Relaxed surfaces of Cu4Be (P4/mmm)

Miller indices refer to the conventional cell with roughly a = 2.6 Å, c = 16.0 Å. A slab's termination, or an adsorbate's site, needn't be the most stable one. Unless it was free, the lattice is the bulk crystal's, which may come from another functional.

A (001) slab (2 Be and 8 Cu atoms), relaxed in RPBE with the first 5 atoms held:
10
Lattice="2.6418 0 0 0 2.6418 0 0 0 28.7597" pbc="T T F"
Cu 1.321 1.321 5.858
Cu 0 0 7.595
Cu 1.321 1.321 9.398
Cu 0 0 11.187
Cu 1.321 1.321 12.976
Cu 0 0 14.783
Be 1.321 1.321 16.19
Cu 0 0 17.585
Be 1.321 1.321 19.044
Cu 0 0 20.41

A (001) slab with Cl added as an adsorbate (16 Be, 1 Cl and 64 Cu atoms), relaxed in RPBE with the first 40 atoms held:
81
Lattice="5.2835 5.2835 0 -5.2835 5.2835 0 0 0 28.7597" pbc="T T F"
Cu 0 0 5.835
Cu -2.642 2.642 5.835
Cu 0 2.642 5.835
Cu 2.642 2.642 5.835
Cu -2.642 5.284 5.835
Cu 0 5.284 5.835
Cu 2.642 5.284 5.835
Cu 0 7.925 5.835
Be -1.321 1.321 7.202
Be 1.321 1.321 7.202
Be -3.963 3.963 7.202
Be -1.321 3.963 7.202
Be 1.321 3.963 7.202
Be 3.963 3.963 7.202
Be -1.321 6.604 7.202
Be 1.321 6.604 7.202
Cu 0 0 8.661
Cu -2.642 2.642 8.661
Cu 0 2.642 8.661
Cu 2.642 2.642 8.661
Cu -2.642 5.284 8.661
Cu 0 5.284 8.661
Cu 2.642 5.284 8.661
Cu 0 7.925 8.661
Be -1.321 1.321 10.051
Be 1.321 1.321 10.051
Be -3.963 3.963 10.051
Be -1.321 3.963 10.051
Be 1.321 3.963 10.051
Be 3.963 3.963 10.051
Be -1.321 6.604 10.051
Be 1.321 6.604 10.051
Cu 0 0 11.477
Cu -2.642 2.642 11.477
Cu 0 2.642 11.477
Cu 2.642 2.642 11.477
Cu -2.642 5.284 11.477
Cu 0 5.284 11.477
Cu 2.642 5.284 11.477
Cu 0 7.925 11.477
Cu -1.319 1.319 13.295
Cu 1.319 1.319 13.295
Cu -3.965 3.965 13.295
Cu -1.321 3.962 13.293
Cu 1.321 3.962 13.293
Cu 3.965 3.965 13.295
Cu -1.321 6.605 13.293
Cu 1.321 6.605 13.293
Cu 0 0 15.11
Cu -2.642 2.642 15.089
Cu 0 2.641 15.088
Cu 2.642 2.642 15.089
Cu -2.643 5.284 15.088
Cu 0 5.284 15.087
Cu 2.643 5.284 15.088
Cu 0 7.927 15.088
Cu -1.332 1.332 16.885
Cu 1.332 1.332 16.885
Cu -3.952 3.952 16.885
Cu -1.322 3.962 16.877
Cu 1.322 3.962 16.877
Cu 3.952 3.952 16.885
Cu -1.322 6.605 16.877
Cu 1.322 6.605 16.877
Cu 0 0 18.647
Cu -2.642 2.642 18.72
Cu 0 2.62 18.685
Cu 2.642 2.642 18.72
Cu -2.663 5.284 18.685
Cu 0 5.284 18.653
Cu 2.663 5.284 18.685
Cu 0 7.947 18.685
Cu -1.299 3.984 20.406
Cu 1.299 3.984 20.406
Cu -1.299 6.583 20.406
Cu 1.299 6.583 20.406
Cu -1.358 1.358 20.475
Cu 1.358 1.358 20.475
Cu -3.925 3.925 20.475
Cu 3.925 3.925 20.475
Cl 0 0 22.132

A (001) slab with Cl added as an adsorbate (16 Be, 1 Cl and 64 Cu atoms), relaxed in RPBE with the first 40 atoms held:
81
Lattice="5.2835 5.2835 0 -5.2835 5.2835 0 0 0 28.7597" pbc="T T F"
Cu 0 0 5.835
Cu -2.642 2.642 5.835
Cu 0 2.642 5.835
Cu 2.642 2.642 5.835
Cu -2.642 5.284 5.835
Cu 0 5.284 5.835
Cu 2.642 5.284 5.835
Cu 0 7.925 5.835
Be -1.321 1.321 7.202
Be 1.321 1.321 7.202
Be -3.963 3.963 7.202
Be -1.321 3.963 7.202
Be 1.321 3.963 7.202
Be 3.963 3.963 7.202
Be -1.321 6.604 7.202
Be 1.321 6.604 7.202
Cu 0 0 8.661
Cu -2.642 2.642 8.661
Cu 0 2.642 8.661
Cu 2.642 2.642 8.661
Cu -2.642 5.284 8.661
Cu 0 5.284 8.661
Cu 2.642 5.284 8.661
Cu 0 7.925 8.661
Be -1.321 1.321 10.051
Be 1.321 1.321 10.051
Be -3.963 3.963 10.051
Be -1.321 3.963 10.051
Be 1.321 3.963 10.051
Be 3.963 3.963 10.051
Be -1.321 6.604 10.051
Be 1.321 6.604 10.051
Cu 0 0 11.477
Cu -2.642 2.642 11.477
Cu 0 2.642 11.477
Cu 2.642 2.642 11.477
Cu -2.642 5.284 11.477
Cu 0 5.284 11.477
Cu 2.642 5.284 11.477
Cu 0 7.925 11.477
Cu 1.321 1.326 13.296
Cu -3.963 3.962 13.301
Cu -1.321 3.964 13.301
Cu 1.321 3.958 13.296
Cu 3.963 3.964 13.301
Cu -1.321 6.603 13.301
Cu 1.321 6.605 13.301
Cu 3.963 6.603 13.301
Cu 0.002 0.003 15.091
Cu -2.639 2.642 15.09
Cu -0.002 2.642 15.095
Cu -2.644 5.287 15.091
Cu 0.002 5.28 15.091
Cu 2.64 5.28 15.091
Cu -2.64 7.925 15.095
Cu -0.002 7.925 15.09
Cu 1.321 1.327 16.883
Cu -3.963 3.965 16.877
Cu -1.323 3.971 16.883
Cu 1.321 3.957 16.883
Cu 3.964 3.971 16.883
Cu -1.319 6.596 16.883
Cu 1.321 6.602 16.877
Cu 3.961 6.596 16.883
Cu 0.02 0.031 18.694
Cu -2.633 2.642 18.655
Cu 0.014 2.642 18.697
Cu 2.628 2.642 18.697
Cu -2.662 5.315 18.694
Cu 0.02 5.252 18.694
Cu 2.622 5.252 18.694
Cu -0.008 7.925 18.655
Cu -1.379 3.975 20.402
Cu -1.263 6.592 20.402
Cu 1.321 6.638 20.406
Cu 3.905 6.592 20.402
Cu 1.321 9.212 20.406
Cu -1.263 9.258 20.402
Cu 1.321 4.039 20.551
Cu -3.963 6.528 20.551
Cl 1.321 2.642 22.39

A (001) slab with Cl added as an adsorbate (16 Be, 1 Cl and 64 Cu atoms), relaxed in RPBE with the first 40 atoms held:
81
Lattice="5.2835 5.2835 0 -5.2835 5.2835 0 0 0 28.7597" pbc="T T F"
Cu 0 0 5.835
Cu -2.642 2.642 5.835
Cu 0 2.642 5.835
Cu 2.642 2.642 5.835
Cu -2.642 5.284 5.835
Cu 0 5.284 5.835
Cu 2.642 5.284 5.835
Cu 0 7.925 5.835
Be -1.321 1.321 7.202
Be 1.321 1.321 7.202
Be -3.963 3.963 7.202
Be -1.321 3.963 7.202
Be 1.321 3.963 7.202
Be 3.963 3.963 7.202
Be -1.321 6.604 7.202
Be 1.321 6.604 7.202
Cu 0 0 8.661
Cu -2.642 2.642 8.661
Cu 0 2.642 8.661
Cu 2.642 2.642 8.661
Cu -2.642 5.284 8.661
Cu 0 5.284 8.661
Cu 2.642 5.284 8.661
Cu 0 7.925 8.661
Be -1.321 1.321 10.051
Be 1.321 1.321 10.051
Be -3.963 3.963 10.051
Be -1.321 3.963 10.051
Be 1.321 3.963 10.051
Be 3.963 3.963 10.051
Be -1.321 6.604 10.051
Be 1.321 6.604 10.051
Cu 0 0 11.477
Cu -2.642 2.642 11.477
Cu 0 2.642 11.477
Cu 2.642 2.642 11.477
Cu -2.642 5.284 11.477
Cu 0 5.284 11.477
Cu 2.642 5.284 11.477
Cu 0 7.925 11.477
Cu -1.317 1.321 13.287
Cu 1.321 1.321 13.282
Cu -3.963 3.966 13.287
Cu -1.321 3.963 13.289
Cu 1.321 3.959 13.287
Cu 3.963 3.963 13.289
Cu -1.324 6.604 13.287
Cu 1.321 6.604 13.286
Cu 0 0 15.085
Cu -2.642 2.641 15.077
Cu 0 2.641 15.085
Cu 2.641 2.641 15.085
Cu -2.642 5.284 15.085
Cu 0.001 5.284 15.077
Cu 2.641 5.284 15.077
Cu 0.001 7.925 15.077
Cu 1.321 1.321 16.868
Cu -1.321 3.963 16.866
Cu 1.321 3.969 16.869
Cu 3.963 3.963 16.866
Cu -1.315 6.604 16.869
Cu 1.321 6.604 16.873
Cu 3.956 6.604 16.869
Cu 1.321 9.24 16.869
Cu 0.015 0.015 18.672
Cu -2.639 2.645 18.672
Cu 0.015 2.627 18.672
Cu 2.627 2.627 18.672
Cu -2.657 5.299 18.672
Cu -0.003 5.281 18.672
Cu 2.645 5.281 18.672
Cu -0.003 7.928 18.672
Cu -1.321 3.963 20.389
Cu 1.321 3.999 20.421
Cu 3.963 3.963 20.389
Cu -1.285 6.604 20.421
Cu 1.321 6.604 20.416
Cu 3.926 6.604 20.421
Cu 1.321 9.21 20.421
Cu 1.321 1.321 20.501
Cl 1.321 1.321 22.683

A (001) slab with OH added as an adsorbate (16 Be, 64 Cu, 1 H and 1 O atoms), relaxed in RPBE with the first 40 atoms held:
82
Lattice="5.2835 5.2835 0 -5.2835 5.2835 0 0 0 28.7597" pbc="T T F"
Cu 0 0 5.835
Cu -2.642 2.642 5.835
Cu 0 2.642 5.835
Cu 2.642 2.642 5.835
Cu -2.642 5.284 5.835
Cu 0 5.284 5.835
Cu 2.642 5.284 5.835
Cu 0 7.925 5.835
Be -1.321 1.321 7.202
Be 1.321 1.321 7.202
Be -3.963 3.963 7.202
Be -1.321 3.963 7.202
Be 1.321 3.963 7.202
Be 3.963 3.963 7.202
Be -1.321 6.604 7.202
Be 1.321 6.604 7.202
Cu 0 0 8.661
Cu -2.642 2.642 8.661
Cu 0 2.642 8.661
Cu 2.642 2.642 8.661
Cu -2.642 5.284 8.661
Cu 0 5.284 8.661
Cu 2.642 5.284 8.661
Cu 0 7.925 8.661
Be -1.321 1.321 10.051
Be 1.321 1.321 10.051
Be -3.963 3.963 10.051
Be -1.321 3.963 10.051
Be 1.321 3.963 10.051
Be 3.963 3.963 10.051
Be -1.321 6.604 10.051
Be 1.321 6.604 10.051
Cu 0 0 11.477
Cu -2.642 2.642 11.477
Cu 0 2.642 11.477
Cu 2.642 2.642 11.477
Cu -2.642 5.284 11.477
Cu 0 5.284 11.477
Cu 2.642 5.284 11.477
Cu 0 7.925 11.477
Cu -1.319 3.962 13.291
Cu 1.319 3.964 13.291
Cu 3.964 3.964 13.291
Cu -3.959 6.604 13.289
Cu -1.325 6.604 13.289
Cu 1.322 6.604 13.292
Cu 3.962 6.604 13.292
Cu 1.319 9.245 13.291
Cu 0.002 0.001 15.086
Cu -2.642 2.644 15.084
Cu 0.003 2.64 15.085
Cu 2.642 2.646 15.087
Cu -2.642 5.28 15.086
Cu -0.002 5.285 15.086
Cu 2.642 5.28 15.087
Cu -0.003 7.924 15.085
Cu -1.317 1.321 16.868
Cu -1.313 3.962 16.876
Cu 1.312 3.963 16.88
Cu -3.954 6.604 16.873
Cu -1.33 6.604 16.873
Cu 1.317 6.605 16.868
Cu -1.312 9.247 16.88
Cu 1.313 9.245 16.876
Cu -2.642 2.648 18.645
Cu 2.642 5.28 18.641
Cu 0.033 2.618 18.683
Cu -5.245 5.308 18.687
Cu -2.642 5.293 18.689
Cu -0.039 5.308 18.687
Cu -2.642 7.909 18.687
Cu -0.033 7.901 18.683
Cu -1.305 3.897 20.386
Cu 1.311 4.023 20.381
Cu 3.973 4.023 20.381
Cu 1.349 6.602 20.392
Cu 3.934 6.602 20.392
Cu 1.305 9.181 20.386
Cu 1.243 1.337 20.56
Cu -1.243 6.621 20.56
O -2.642 6.51 21.967
H -2.642 7.296 22.54

A (001) slab with OH added as an adsorbate (16 Be, 64 Cu, 1 H and 1 O atoms), relaxed in RPBE with the first 40 atoms held:
82
Lattice="5.2835 5.2835 0 -5.2835 5.2835 0 0 0 28.7597" pbc="T T F"
Cu 0 0 5.835
Cu -2.642 2.642 5.835
Cu 0 2.642 5.835
Cu 2.642 2.642 5.835
Cu -2.642 5.284 5.835
Cu 0 5.284 5.835
Cu 2.642 5.284 5.835
Cu 0 7.925 5.835
Be -1.321 1.321 7.202
Be 1.321 1.321 7.202
Be -3.963 3.963 7.202
Be -1.321 3.963 7.202
Be 1.321 3.963 7.202
Be 3.963 3.963 7.202
Be -1.321 6.604 7.202
Be 1.321 6.604 7.202
Cu 0 0 8.661
Cu -2.642 2.642 8.661
Cu 0 2.642 8.661
Cu 2.642 2.642 8.661
Cu -2.642 5.284 8.661
Cu 0 5.284 8.661
Cu 2.642 5.284 8.661
Cu 0 7.925 8.661
Be -1.321 1.321 10.051
Be 1.321 1.321 10.051
Be -3.963 3.963 10.051
Be -1.321 3.963 10.051
Be 1.321 3.963 10.051
Be 3.963 3.963 10.051
Be -1.321 6.604 10.051
Be 1.321 6.604 10.051
Cu 0 0 11.477
Cu -2.642 2.642 11.477
Cu 0 2.642 11.477
Cu 2.642 2.642 11.477
Cu -2.642 5.284 11.477
Cu 0 5.284 11.477
Cu 2.642 5.284 11.477
Cu 0 7.925 11.477
Cu -1.319 1.319 13.294
Cu 1.319 1.319 13.294
Cu -3.965 3.965 13.294
Cu -1.32 3.963 13.292
Cu 1.32 3.963 13.292
Cu 3.965 3.965 13.294
Cu -1.32 6.604 13.292
Cu 1.32 6.604 13.292
Cu 0 0 15.109
Cu -2.642 2.642 15.084
Cu 0 2.644 15.087
Cu 2.642 2.642 15.084
Cu -2.64 5.284 15.087
Cu 0 5.284 15.09
Cu 2.64 5.284 15.087
Cu 0 7.923 15.087
Cu -1.337 1.337 16.878
Cu 1.337 1.337 16.878
Cu -3.947 3.947 16.878
Cu 3.947 3.947 16.878
Cu -1.322 3.962 16.883
Cu 1.322 3.962 16.883
Cu -1.322 6.605 16.883
Cu 1.322 6.605 16.883
Cu 0 0 18.6
Cu -2.642 2.642 18.725
Cu 0 2.618 18.685
Cu 2.642 2.642 18.725
Cu -2.666 5.284 18.685
Cu 0 5.284 18.66
Cu 2.666 5.284 18.685
Cu 0 7.949 18.685
Cu -1.302 3.981 20.41
Cu 1.302 3.981 20.41
Cu -1.302 6.586 20.41
Cu 1.302 6.586 20.41
Cu -1.356 1.356 20.474
Cu 1.356 1.356 20.474
Cu -3.928 3.928 20.474
Cu 3.928 3.928 20.474
O 0 0 21.602
H 0 0 22.577

A (001) slab with OH added as an adsorbate (16 Be, 64 Cu, 1 H and 1 O atoms), relaxed in RPBE with the first 40 atoms held:
82
Lattice="5.2835 5.2835 0 -5.2835 5.2835 0 0 0 28.7597" pbc="T T F"
Cu -1.321 1.321 5.858
Cu 1.321 1.321 5.858
Cu -3.963 3.963 5.858
Cu -1.321 3.963 5.858
Cu 1.321 3.963 5.858
Cu 3.963 3.963 5.858
Cu -1.321 6.604 5.858
Cu 1.321 6.604 5.858
Cu 0 0 7.595
Cu -2.642 2.642 7.595
Cu 0 2.642 7.595
Cu 2.642 2.642 7.595
Cu -2.642 5.284 7.595
Cu 0 5.284 7.595
Cu 2.642 5.284 7.595
Cu 0 7.925 7.595
Cu -1.321 1.321 9.398
Cu 1.321 1.321 9.398
Cu -3.963 3.963 9.398
Cu -1.321 3.963 9.398
Cu 1.321 3.963 9.398
Cu 3.963 3.963 9.398
Cu -1.321 6.604 9.398
Cu 1.321 6.604 9.398
Cu 0 0 11.187
Cu -2.642 2.642 11.187
Cu 0 2.642 11.187
Cu 2.642 2.642 11.187
Cu -2.642 5.284 11.187
Cu 0 5.284 11.187
Cu 2.642 5.284 11.187
Cu 0 7.925 11.187
Cu -1.321 1.321 12.976
Cu 1.321 1.321 12.976
Cu -3.963 3.963 12.976
Cu -1.321 3.963 12.976
Cu 1.321 3.963 12.976
Cu 3.963 3.963 12.976
Cu -1.321 6.604 12.976
Cu 1.321 6.604 12.976
Cu -2.643 2.647 14.788
Cu 0.001 2.647 14.788
Cu -2.643 5.283 14.8
Cu 0.001 5.283 14.8
Cu 2.647 5.283 14.785
Cu 5.278 5.283 14.785
Cu -2.643 7.92 14.79
Cu 0.001 7.92 14.79
Be -1.321 1.344 16.204
Be 1.306 1.324 16.195
Be -1.321 3.951 16.199
Be 1.335 3.959 16.196
Be -1.321 6.613 16.198
Be 1.336 6.607 16.195
Be -1.321 9.224 16.207
Be 1.307 9.242 16.196
Cu -2.654 2.659 17.613
Cu 0.012 2.659 17.613
Cu -2.651 5.283 17.581
Cu 0.009 5.283 17.581
Cu 2.657 5.284 17.576
Cu 5.268 5.284 17.576
Cu -2.654 7.906 17.607
Cu 0.013 7.906 17.607
Be -1.321 3.99 19.047
Be 3.963 3.971 19.024
Be -1.321 6.583 19.047
Be 3.963 6.584 19.025
Be -4.023 4.041 19.078
Be 1.381 4.041 19.078
Be -4.013 6.527 19.077
Be 1.371 6.527 19.077
Cu -2.655 2.683 20.369
Cu 0.013 2.683 20.369
Cu -2.625 5.282 20.445
Cu -0.017 5.282 20.445
Cu -2.655 7.882 20.381
Cu 0.013 7.882 20.381
Cu 0.006 0.006 20.595
Cu 2.636 5.29 20.595
O 3.963 5.188 22.106
H 3.963 6.011 22.623
